Relaxed surfaces of SrNdGaO4 (Pna21)

Miller indices refer to the conventional cell with roughly a = 12.5 Å, b = 5.5 Å, c = 5.5 Å. A slab's termination, or an adsorbate's site, needn't be the most stable one. Unless it was free, the lattice is the bulk crystal's, which may come from another functional.

A (100) slab (4 Ga, 4 Nd, 16 O and 4 Sr atoms), relaxed in r2SCAN+rVV10:
28
Lattice="5.4575 0 0 0 5.4842 0 0 0 26.0764" pbc="T T F"
O 4.007 3.025 7.913
O 1.634 5.368 7.958
Sr 1.378 2.754 8.118
Nd 3.944 5.325 8.341
O 5.4 1.315 9.728
Ga 4.105 2.72 9.894
O 2.722 1.411 9.955
O 0.036 4.064 9.986
Ga 1.352 5.48 9.952
O 2.765 4.111 10.163
Nd 1.315 2.655 11.66
Sr 4.128 0.023 11.769
O 1.276 0.238 11.931
O 4.335 2.621 12.114
O 1.606 2.863 13.963
O 4.005 5.246 14.146
Sr 1.399 5.461 14.307
Nd 4.044 2.83 14.416
O 0.036 1.373 15.914
Ga 4.081 0.004 16.125
O 2.765 1.42 16.091
O 5.45 4.073 16.122
Ga 1.376 2.764 16.182
O 2.671 4.169 16.349
Nd 1.216 0.159 17.736
Sr 4.107 2.73 17.958
O 4.363 0.116 18.118
O 1.278 2.459 18.163

A (010) slab (8 Ga, 8 Nd, 32 O and 8 Sr atoms), relaxed in r2SCAN+rVV10 with the first 24 atoms held:
56
Lattice="5.4575 0 0 0 12.4244 0 0 0 26.5714" pbc="T T F"
O 4.016 7.289 11.651
O 1.591 0.934 11.79
Nd 4.03 1.378 11.821
Ga 1.367 3.156 11.907
Sr 4.114 4.904 11.932
Sr 1.386 7.52 11.897
Ga 4.096 9.268 11.922
Nd 1.301 11.046 12.009
O 4.319 11.49 12.04
O 1.288 5.136 12.178
O 5.433 2.885 13.244
O 2.742 3.066 13.275
O 5.433 9.097 13.327
O 2.742 9.278 13.296
O 1.288 11.348 14.393
O 4.319 5.278 14.532
Ga 4.096 3.056 14.649
Nd 1.301 4.834 14.563
Sr 4.114 11.116 14.639
Sr 1.386 1.308 14.674
Ga 1.367 9.368 14.664
O 1.591 7.146 14.782
Nd 4.03 7.591 14.751
O 4.016 1.076 14.92
O 0.387 3.315 8.073
O 3.082 9.118 8.144
O 3.856 5.133 9.133
O 1.256 11.278 9.14
Sr 1.377 1.274 9.186
Ga 4.316 3.166 9.163
Ga 1.574 9.39 9.218
Sr 4.118 11.142 9.178
O 4.063 1.229 9.342
Nd 1.423 4.882 9.292
O 1.163 7.24 9.302
Nd 4.162 7.52 9.311
O 2.662 3.197 10.444
O 5.401 9.349 10.432
O 5.417 3.197 10.687
O 2.656 9.526 10.751
O 2.656 3.314 15.82
O 5.417 9.409 15.884
O 5.401 3.136 16.139
O 2.662 9.409 16.127
O 4.063 7.441 17.23
O 1.163 1.027 17.27
Nd 4.162 1.308 17.261
Nd 1.423 11.094 17.28
Ga 1.574 3.178 17.353
Sr 4.118 4.93 17.393
O 1.256 5.066 17.431
Sr 1.377 7.486 17.385
Ga 4.316 9.378 17.408
O 3.856 11.345 17.439
O 3.082 2.905 18.427
O 0.387 9.527 18.499

A (100) slab (8 Ga, 8 Nd, 32 O and 8 Sr atoms), relaxed in r2SCAN+rVV10 with the first 30 atoms held:
56
Lattice="5.4575 0 0 0 5.4842 0 0 0 38.5008" pbc="T T F"
O 4.319 2.617 12.104
O 1.591 2.867 13.972
O 4.016 5.221 14.115
Sr 1.386 5.467 14.346
Nd 4.03 2.836 14.417
O 5.433 1.413 15.923
Ga 4.096 0.007 16.094
O 2.742 1.382 16.104
Ga 1.367 2.749 16.194
O 0.013 4.124 16.185
O 2.704 4.155 16.366
Nd 1.301 0.094 17.872
Sr 4.114 2.725 17.942
O 1.288 2.478 18.174
O 4.319 0.125 18.316
O 1.591 5.359 20.184
O 4.016 3.006 20.327
Sr 1.386 2.759 20.558
Nd 4.03 5.39 20.629
O 5.433 1.33 22.135
O 2.742 1.36 22.316
Ga 4.096 2.735 22.307
O 0.013 4.102 22.397
Ga 1.367 5.477 22.406
O 2.704 4.072 22.578
Nd 1.301 2.648 24.084
Sr 4.114 0.017 24.155
O 1.288 0.264 24.386
O 4.319 2.617 24.529
O 1.591 2.867 26.397
O 4.002 3.029 7.917
O 1.627 5.368 7.959
Sr 1.37 2.757 8.119
Nd 3.936 5.327 8.339
O 5.394 1.317 9.73
Ga 4.098 2.722 9.898
O 2.713 1.414 9.951
O 0.031 4.066 9.991
Ga 1.346 5.483 9.957
O 2.755 4.112 10.162
Nd 1.308 2.654 11.662
Sr 4.123 0.025 11.759
O 1.274 0.246 11.944
O 4.003 5.238 26.557
Sr 1.394 5.459 26.742
Nd 4.037 2.831 26.839
O 0.027 1.372 28.338
Ga 4.075 0.002 28.544
O 2.76 1.418 28.51
O 5.441 4.07 28.549
Ga 1.369 2.762 28.602
O 2.665 4.167 28.771
Nd 1.207 0.157 30.162
Sr 4.099 2.728 30.382
O 4.356 0.116 30.542
O 1.274 2.456 30.584
